Relaxed surfaces of Ti2SbTe2 (R-3m)

Miller indices refer to the conventional cell with roughly a = 3.8 Å, c = 29.9 Å. A slab's termination, or an adsorbate's site, needn't be the most stable one. Unless it was free, the lattice is the bulk crystal's, which may come from another functional.

A (0001) slab (2 Sb, 4 Te and 4 Ti atoms), relaxed in r2SCAN+D4:
10
Lattice="3.8477 0 0 -1.9238 3.3322 0 0 0 31.3001" pbc="T T F"
Te 0 0 7.326
Ti 1.924 1.111 8.984
Sb 0 2.221 10.67
Ti 0 0 12.357
Te 1.924 1.111 14.005
Te 0 2.221 17.296
Ti 0 0 18.943
Sb 1.924 1.111 20.63
Ti 0 2.221 22.316
Te 0 0 23.974
